Relaxed structures from a DFT study of P on Si's site at the perfect screw dislocation in SiC (F-43m)

They can include metastable forms and reference structures, such as a clean host or a free molecule. Learned potentials proposed many of the starting structures, and made any amorphous part.

The defect in the dipole's cell (C288PSi287, charge -1), relaxed in r2SCAN:
576
Lattice="16.3671 -15.1168 1.5399 15.8743 15.1168 -1.5401 0 0 12.3218" pbc="T T T"
Si 23.153 7.87 -0.745
C 10.639 7.191 -0.57
C 21.361 7.269 -0.588
Si 10.643 5.307 -0.52
Si 12.423 7.831 -0.466
Si 19.551 10.423 -0.458
C 14.234 4.709 -0.385
C 19.579 4.76 -0.441
Si 16.009 5.358 -0.381
C 15.999 7.244 -0.413
Si 17.778 7.891 -0.441
C 12.42 9.715 -0.437
C 17.77 9.778 -0.399
Si 14.194 10.364 -0.367
Si 14.262 2.822 -0.275
C 14.174 12.249 -0.255
Si 15.936 12.908 -0.222
Si 31.341 0.304 0.02
C 15.878 14.794 -0.024
C 10.924 -0.392 0.05
Si 4.42 0.367 0.072
C 19.774 -2.811 0.311
Si 10.88 -2.28 0.3
C 4.372 2.248 0.302
Si 27.692 2.782 0.325
Si 21.546 -2.17 0.37
C 25.905 2.115 0.413
C 9.129 -2.99 0.528
Si 6.146 2.867 0.506
Si 9.096 -4.818 0.605
C 6.142 4.754 0.585
C 23.401 -5.345 0.666
Si 24.063 5.344 0.695
C 24.064 7.228 0.742
C 7.285 -5.365 0.844
Si 7.937 5.34 0.815
C 7.942 7.23 0.77
Si 25.189 -4.748 0.907
C 22.263 4.77 0.927
Si 9.736 7.831 0.926
C 25.167 -2.82 0.982
Si 22.242 2.916 0.993
Si 20.462 7.905 0.988
C 20.461 9.795 1.036
Si 5.421 -2.139 1.147
C 8.27 -0.461 1.124
C 9.803 2.146 1.073
C 11.55 4.686 1.064
Si 13.329 5.328 1.129
Si 18.68 5.385 1.108
C 13.321 7.214 1.091
C 18.679 7.27 1.082
Si 15.099 7.861 1.127
Si 11.52 10.343 1.088
C 3.649 -2.802 1.204
Si 26.96 -2.256 1.21
C 20.486 2.255 1.209
Si 11.574 2.797 1.176
C 16.907 4.737 1.169
C 15.091 9.746 1.165
Si 16.865 10.397 1.167
C 15.163 2.194 1.302
Si 16.926 2.851 1.277
C 16.837 12.282 1.283
Si 20.478 0.376 1.435
C 26.849 -0.377 1.459
C 18.76 -0.293 1.537
Si 9.948 0.266 1.464
Si 15.226 0.308 1.51
Si 28.658 0.278 1.546
C 13.475 -0.351 1.557
C 5.316 -0.257 1.58
Si 1.75 0.337 1.553
C 15.408 -12.923 1.752
Si 17.175 -12.269 1.776
C 17.088 -2.833 1.769
Si 13.521 -2.236 1.75
Si 18.852 -2.177 1.784
C 28.599 2.161 1.813
Si 3.473 2.874 1.845
C 17.153 -10.381 1.883
Si 13.576 -9.794 1.921
Si 18.929 -9.735 1.944
Si 15.347 -7.257 1.923
C 15.338 -5.371 1.886
Si 17.113 -4.719 1.884
C 11.757 -2.889 1.855
C 11.79 -10.442 1.985
C 13.567 -7.906 1.959
C 18.926 -7.847 1.97
C 20.706 -5.319 2.016
Si 11.766 -4.773 1.961
C 22.505 -2.797 2.049
Si 8.182 -2.25 2.013
Si 9.984 -7.287 2.124
Si 20.708 -7.21 2.065
C 9.986 -5.408 2.125
Si 22.497 -4.703 2.146
Si 6.997 0.443 2.109
C 7.052 2.308 2.099
Si 24.996 2.796 2.088
C 24.97 4.682 2.166
Si 23.155 7.878 2.335
Si 6.377 -4.697 2.446
C 8.857 4.699 2.428
C 26.106 -5.405 2.464
C 6.386 -2.795 2.542
P 23.11 0.436 2.481
C 23.165 2.245 2.502
Si 8.86 2.805 2.495
Si 21.359 5.391 2.504
C 10.636 7.209 2.511
C 21.363 7.272 2.494
Si 24.296 -2.264 2.561
C 19.58 4.761 2.641
Si 10.645 5.318 2.56
Si 12.421 7.837 2.614
Si 17.777 7.888 2.639
C 12.413 9.724 2.643
Si 19.549 10.418 2.621
C 27.877 -2.89 2.734
Si 19.588 2.881 2.75
C 14.23 4.704 2.695
Si 16.006 5.354 2.7
C 15.998 7.241 2.667
C 17.769 9.774 2.681
Si 14.19 10.368 2.714
Si 2.727 -2.178 2.809
Si 29.642 -2.238 2.84
C 12.479 2.161 2.779
C 17.829 2.226 2.838
Si 14.254 2.815 2.806
C 14.164 12.254 2.827
Si 15.93 12.91 2.86
C 29.591 -0.352 3.036
C 21.486 -0.231 2.999
Si 12.536 0.279 3.046
Si 17.874 0.341 3.041
C 10.732 -0.376 3.135
C 2.628 -0.295 3.061
C 16.131 -0.321 3.078
Si 26.076 0.275 3.122
Si 31.345 0.305 3.083
Si 4.363 0.358 3.145
C 15.864 14.796 3.06
C 18.074 -12.892 3.295
Si 14.501 -12.301 3.326
C 14.424 -2.866 3.306
Si 16.186 -2.206 3.275
C 14.476 -10.412 3.437
Si 16.254 -9.762 3.432
Si 14.441 -4.751 3.418
C 19.781 -2.79 3.388
Si 10.837 -2.252 3.379
C 24.359 -0.436 3.447
C 4.37 2.25 3.383
Si 27.7 2.797 3.417
C 19.827 -10.358 3.492
C 16.247 -7.873 3.464
Si 12.669 -7.285 3.517
Si 18.026 -7.226 3.494
C 12.667 -5.402 3.488
C 18.021 -5.335 3.451
Si 19.802 -4.691 3.512
Si 21.558 -2.154 3.459
C 25.921 2.145 3.518
Si 10.892 -9.81 3.572
Si 21.607 -9.727 3.63
C 10.887 -7.929 3.62
C 21.608 -7.845 3.638
C 9.047 -2.82 3.603
Si 6.135 2.922 3.597
C 23.406 -5.36 3.747
Si 9.066 -4.743 3.682
C 6.137 4.783 3.672
Si 23.401 -7.247 3.796
Si 24.059 5.34 3.778
C 24.063 7.227 3.817
C 7.28 -5.348 3.925
Si 7.94 5.347 3.898
C 7.942 7.235 3.853
Si 25.216 -4.812 3.982
C 22.267 4.745 4.003
Si 9.735 7.835 4.022
C 25.243 -2.973 4.053
Si 22.258 2.866 4.107
C 11.544 4.677 4.143
Si 20.458 7.904 4.068
C 20.454 9.788 4.117
Si 5.423 -2.16 4.226
C 9.784 2.118 4.176
C 16.906 4.736 4.249
Si 13.326 5.324 4.209
Si 18.679 5.384 4.189
C 13.32 7.212 4.169
C 18.677 7.267 4.162
Si 15.099 7.861 4.207
C 15.092 9.747 4.243
Si 11.518 10.342 4.18
Si 16.866 10.398 4.246
C 3.649 -2.813 4.282
Si 27.001 -2.281 4.288
C 20.492 2.249 4.292
Si 11.564 2.782 4.263
C 15.162 2.194 4.379
Si 16.925 2.851 4.357
C 16.841 12.285 4.361
C 27.029 -0.395 4.539
Si 20.549 0.378 4.536
C 13.473 -0.354 4.605
C 5.258 -0.292 4.637
C 18.794 -0.286 4.602
Si 1.747 0.337 4.644
Si 15.222 0.307 4.572
Si 28.733 0.277 4.627
Si 6.978 0.416 4.625
Si 9.902 0.241 4.722
C 15.408 -12.924 4.829
Si 13.517 -2.239 4.818
Si 17.175 -12.27 4.854
C 11.753 -2.895 4.912
C 17.093 -2.83 4.851
Si 18.859 -2.169 4.867
C 28.615 2.161 4.893
Si 3.472 2.874 4.928
C 17.153 -10.382 4.962
Si 13.578 -9.789 5.003
Si 18.929 -9.737 5.024
C 13.569 -7.902 5.041
C 18.924 -7.851 5.05
Si 15.348 -7.255 5.005
C 15.34 -5.368 4.968
Si 11.764 -4.777 5.03
Si 17.116 -4.717 4.967
C 11.796 -10.433 5.071
Si 20.706 -7.216 5.144
C 20.701 -5.329 5.094
C 22.488 -2.822 5.111
C 24.363 -0.455 5.13
Si 9.983 -7.289 5.187
C 9.983 -5.409 5.174
Si 22.487 -4.713 5.219
C 7.042 2.24 5.157
Si 24.959 2.808 5.185
C 24.969 4.697 5.25
Si 8.175 -2.301 5.27
Si 23.153 7.87 5.416
Si 6.367 -4.711 5.535
Si 24.292 -2.291 5.477
C 8.848 4.692 5.507
C 26.102 -5.399 5.573
C 6.367 -2.823 5.645
C 8.263 -0.471 5.609
C 23.162 2.243 5.605
Si 8.84 2.798 5.573
Si 10.642 5.308 5.64
Si 21.358 5.393 5.575
C 10.639 7.193 5.59
C 21.361 7.27 5.569
C 19.58 4.758 5.719
C 16 7.243 5.748
Si 12.423 7.832 5.694
Si 17.779 7.891 5.72
C 12.419 9.716 5.723
Si 19.551 10.423 5.702
C 27.87 -2.893 5.837
Si 19.588 2.877 5.83
C 14.234 4.709 5.776
Si 16.009 5.357 5.781
C 17.77 9.778 5.762
Si 14.194 10.365 5.793
Si 2.733 -2.173 5.888
Si 29.636 -2.24 5.933
C 12.498 2.165 5.861
C 17.826 2.225 5.916
Si 14.262 2.822 5.886
C 14.173 12.25 5.906
Si 15.936 12.908 5.938
Si 26.018 0.249 6.029
C 29.585 -0.355 6.146
C 2.659 -0.288 6.145
C 21.383 -0.29 6.119
Si 12.619 0.279 6.124
Si 17.874 0.34 6.109
Si 23.097 0.423 6.139
C 15.877 14.794 6.135
C 10.924 -0.392 6.211
C 16.118 -0.32 6.152
Si 31.338 0.304 6.18
Si 4.42 0.367 6.233
C 18.072 -12.892 6.376
Si 14.507 -12.297 6.407
C 14.414 -2.861 6.385
Si 16.18 -2.206 6.353
C 14.48 -10.41 6.517
Si 16.255 -9.761 6.512
C 16.247 -7.875 6.545
C 18.018 -5.341 6.532
Si 14.437 -4.747 6.498
C 19.774 -2.811 6.472
Si 10.88 -2.28 6.46
Si 21.545 -2.161 6.535
C 4.372 2.248 6.463
Si 27.687 2.783 6.488
C 19.827 -10.357 6.574
Si 12.666 -7.279 6.598
Si 18.025 -7.228 6.574
C 12.66 -5.393 6.568
Si 19.797 -4.7 6.593
C 25.904 2.122 6.576
Si 10.887 -9.8 6.654
Si 21.607 -9.72 6.721
C 10.881 -7.911 6.701
C 21.609 -7.837 6.723
C 9.129 -2.99 6.688
Si 6.146 2.867 6.667
C 6.142 4.754 6.745
C 23.4 -5.343 6.828
Si 9.096 -4.817 6.766
Si 23.403 -7.238 6.879
Si 24.063 5.35 6.86
C 7.941 7.23 6.93
C 24.065 7.234 6.903
C 7.285 -5.364 7.004
Si 7.937 5.341 6.976
Si 25.186 -4.739 7.067
C 25.163 -2.809 7.142
C 22.259 4.785 7.084
Si 9.736 7.832 7.086
Si 20.463 7.905 7.148
C 9.804 2.146 7.234
Si 22.252 2.928 7.165
C 11.55 4.687 7.224
C 18.68 7.27 7.242
C 20.462 9.795 7.196
Si 11.519 10.345 7.248
Si 5.421 -2.139 7.308
C 8.27 -0.461 7.285
Si 11.574 2.798 7.336
C 16.908 4.736 7.329
Si 13.329 5.329 7.29
Si 18.682 5.384 7.269
C 13.321 7.215 7.251
Si 15.099 7.862 7.288
C 15.091 9.747 7.325
Si 16.865 10.397 7.328
C 3.649 -2.802 7.365
Si 26.956 -2.249 7.37
C 20.49 2.252 7.372
Si 16.927 2.85 7.438
C 16.837 12.282 7.443
C 15.164 2.194 7.463
C 26.844 -0.373 7.618
Si 9.948 0.267 7.625
Si 20.483 0.362 7.61
C 13.476 -0.35 7.717
C 5.316 -0.257 7.741
C 18.752 -0.293 7.693
Si 1.75 0.336 7.713
Si 15.227 0.308 7.67
Si 28.652 0.281 7.706
C 15.407 -12.924 7.913
Si 17.174 -12.269 7.937
C 17.085 -2.835 7.929
Si 13.522 -2.235 7.91
Si 18.849 -2.178 7.945
C 17.153 -10.381 8.043
C 15.338 -5.371 8.047
Si 17.112 -4.72 8.045
C 11.758 -2.888 8.016
C 28.598 2.163 7.974
Si 3.473 2.873 8.005
C 11.791 -10.44 8.147
Si 13.575 -9.794 8.082
Si 18.929 -9.736 8.105
C 13.567 -7.906 8.119
C 18.925 -7.848 8.131
Si 15.346 -7.258 8.084
Si 11.766 -4.771 8.122
Si 20.708 -7.209 8.226
C 20.706 -5.32 8.177
C 22.505 -2.795 8.212
Si 8.182 -2.249 8.174
Si 9.985 -7.284 8.286
C 9.987 -5.406 8.286
Si 22.496 -4.697 8.308
Si 6.997 0.444 8.27
C 7.052 2.308 8.26
Si 24.979 2.809 8.26
C 24.979 4.697 8.328
Si 23.156 7.881 8.496
C 26.105 -5.403 8.623
Si 6.378 -4.696 8.607
Si 23.115 0.444 8.647
C 8.857 4.699 8.589
C 6.386 -2.795 8.703
Si 24.3 -2.246 8.737
C 23.173 2.308 8.659
Si 8.86 2.805 8.655
Si 10.645 5.318 8.72
Si 21.36 5.395 8.665
C 10.635 7.209 8.671
C 21.363 7.276 8.656
C 19.581 4.762 8.802
C 15.998 7.241 8.828
Si 12.421 7.838 8.774
Si 17.777 7.888 8.8
C 12.412 9.724 8.803
C 17.769 9.774 8.842
Si 19.549 10.417 8.782
C 27.875 -2.888 8.893
C 12.48 2.161 8.94
Si 19.591 2.88 8.908
C 14.23 4.703 8.856
Si 16.007 5.354 8.861
Si 14.19 10.369 8.874
Si 2.728 -2.179 8.97
Si 29.64 -2.237 9
C 17.829 2.226 8.999
Si 14.254 2.815 8.967
C 14.164 12.255 8.987
Si 15.93 12.91 9.021
C 29.591 -0.351 9.194
C 2.628 -0.295 9.221
C 16.129 -0.321 9.239
C 21.437 -0.258 9.175
Si 12.537 0.279 9.207
Si 17.872 0.34 9.2
Si 31.345 0.306 9.243
C 15.864 14.796 9.221
C 10.733 -0.375 9.296
Si 26.069 0.269 9.291
Si 4.363 0.357 9.305
Si 16.185 -2.207 9.435
C 18.074 -12.893 9.455
Si 14.5 -12.301 9.487
C 14.423 -2.866 9.467
C 19.77 -2.803 9.55
Si 10.837 -2.251 9.54
C 4.37 2.249 9.543
C 14.476 -10.412 9.598
Si 16.253 -9.762 9.593
C 16.246 -7.875 9.625
C 12.668 -5.4 9.648
C 18.017 -5.339 9.612
Si 14.441 -4.75 9.579
Si 21.539 -2.143 9.608
C 24.389 -0.454 9.638
Si 27.699 2.798 9.577
C 19.827 -10.359 9.653
Si 10.894 -9.804 9.733
Si 12.671 -7.283 9.678
Si 18.025 -7.228 9.654
Si 19.797 -4.695 9.672
C 25.925 2.147 9.68
Si 21.607 -9.728 9.791
C 10.89 -7.923 9.781
C 21.607 -7.846 9.799
Si 9.066 -4.742 9.843
C 9.047 -2.819 9.764
Si 6.135 2.922 9.758
C 6.137 4.783 9.833
C 23.405 -5.362 9.908
Si 24.059 5.343 9.937
Si 23.4 -7.248 9.957
C 7.943 7.233 10.014
C 24.063 7.23 9.98
C 7.28 -5.345 10.086
Si 25.217 -4.818 10.145
Si 7.94 5.346 10.058
C 25.248 -2.987 10.221
Si 22.262 2.874 10.242
C 22.264 4.755 10.172
Si 9.736 7.831 10.184
Si 20.458 7.904 10.23
C 9.784 2.118 10.337
C 11.544 4.676 10.304
Si 18.679 5.384 10.349
C 13.32 7.212 10.33
C 18.677 7.268 10.324
C 20.454 9.788 10.28
Si 11.518 10.34 10.342
C 3.649 -2.813 10.443
Si 5.423 -2.16 10.387
Si 11.565 2.782 10.424
C 16.906 4.736 10.41
Si 13.326 5.324 10.37
Si 15.099 7.861 10.367
C 15.091 9.747 10.403
Si 16.866 10.398 10.407
Si 27.001 -2.283 10.451
C 15.162 2.194 10.541
C 20.493 2.252 10.452
Si 16.925 2.851 10.516
C 16.841 12.285 10.521
C 27.043 -0.395 10.703
Si 15.222 0.307 10.733
Si 20.535 0.373 10.674
C 13.473 -0.354 10.767
C 5.258 -0.292 10.798
C 18.784 -0.288 10.772
Si 1.747 0.336 10.805
Si 28.74 0.277 10.789
Si 6.978 0.416 10.785
Si 9.902 0.241 10.883
C 15.408 -12.923 10.99
Si 17.175 -12.27 11.015
C 17.089 -2.831 11.013
Si 13.517 -2.239 10.979
Si 18.854 -2.172 11.025
C 17.153 -10.382 11.123
C 15.339 -5.369 11.129
Si 17.114 -4.719 11.127
C 11.753 -2.895 11.073
C 28.618 2.162 11.053
Si 3.472 2.873 11.089
C 11.798 -10.431 11.231
Si 13.578 -9.789 11.164
Si 18.929 -9.737 11.185
C 13.569 -7.902 11.202
C 18.924 -7.852 11.21
Si 15.348 -7.255 11.166
Si 11.764 -4.776 11.191
Si 9.984 -7.287 11.347
Si 20.706 -7.217 11.305
C 9.983 -5.408 11.335
C 20.7 -5.33 11.255
C 22.487 -2.823 11.27
C 24.39 -0.473 11.327
C 7.042 2.24 11.318
Si 24.969 2.803 11.334
Si 22.486 -4.713 11.377
Si 8.175 -2.301 11.431
C 24.969 4.692 11.409
Si 24.296 -2.309 11.64
C 26.104 -5.406 11.735
Si 6.367 -4.71 11.696
Si 8.84 2.797 11.734
C 8.848 4.691 11.668
Si 21.357 5.392 11.736
C 6.367 -2.823 11.806
C 8.263 -0.471 11.77
C 23.163 2.236 11.762
C 27.873 -2.895 11.999
Si 2.733 -2.173 12.049
C 12.498 2.165 12.022
Si 19.585 2.88 11.983
Si 29.637 -2.241 12.094
C 17.825 2.225 12.078
Si 26.038 0.241 12.191
Si 23.071 0.429 12.225
C 29.59 -0.355 12.309
C 2.659 -0.288 12.306
C 16.117 -0.32 12.317
C 21.387 -0.291 12.286
Si 12.619 0.279 12.285
Si 17.87 0.341 12.27
C 18.072 -12.892 12.537
C 14.414 -2.861 12.547
Si 16.179 -2.206 12.514
Si 14.509 -12.296 12.568
C 14.481 -10.41 12.678
C 19.827 -10.357 12.735
Si 16.256 -9.761 12.673
C 16.247 -7.875 12.706
Si 18.025 -7.228 12.734
C 12.66 -5.394 12.73
C 18.018 -5.341 12.693
Si 14.437 -4.747 12.659
Si 10.888 -9.802 12.813
Si 12.666 -7.279 12.758
Si 19.796 -4.701 12.752
Si 21.606 -9.721 12.882
C 10.881 -7.913 12.861
C 21.608 -7.838 12.884
Si 23.403 -7.24 13.039
